Relaxed surfaces of MoSc3Ti4N8 (R-3m)

Miller indices refer to the conventional cell with roughly a = 6.1 Å, c = 15.0 Å. A slab's termination, or an adsorbate's site, needn't be the most stable one. Unless it was free, the lattice is the bulk crystal's, which may come from another functional.

A (01-12) slab (3 Mo, 24 N, 9 Sc and 12 Ti atoms, net moment 1.4 μB), relaxed in r2SCAN with the first 16 atoms held:
48
Lattice="6.1067 0 0 0 6.1339 0 0 0 25.8098" pbc="T T F"
Sc 1.527 1.574 11.828
Sc 4.58 1.574 11.828
Ti 1.527 4.641 11.828
Ti 4.58 4.641 11.828
N 0 6.117 11.778
N 3.053 6.12 11.789
N 0 3.163 11.867
N 3.053 3.165 11.878
Mo 0 0.054 13.992
Sc 3.053 0.054 13.992
N 1.534 1.652 14.032
N 4.573 1.652 14.032
Ti 0 3.121 13.992
Ti 3.053 3.121 13.992
N 1.534 4.59 13.951
N 4.573 4.59 13.951
N 3.053 3.011 7.381
N 0 0.106 7.526
N 3.053 0.103 7.537
N 0 3.007 7.488
Sc 1.535 4.616 7.501
Sc 4.572 4.616 7.501
Ti 1.555 1.572 7.68
Ti 4.552 1.572 7.68
N 1.543 1.512 9.617
N 4.564 1.512 9.617
Mo 3.053 3.187 9.634
Sc 0 3.126 9.699
N 1.481 4.697 9.654
N 4.626 4.697 9.654
Ti 3.053 6.023 9.704
Ti 0 6.108 9.677
N 3.053 3.116 16.04
Sc 1.515 4.658 16.131
Sc 4.592 4.658 16.131
N 0 0.143 16.205
N 3.053 0.113 16.223
Ti 1.551 1.653 16.183
Ti 4.555 1.653 16.183
N 0 3.086 16.184
Mo 3.053 3.015 18.091
Ti 0 0.129 18.165
Ti 3.053 0.061 18.192
N 1.553 4.724 18.345
N 4.554 4.724 18.345
N 1.518 1.523 18.354
N 4.588 1.523 18.354
Sc 0 3.162 18.364
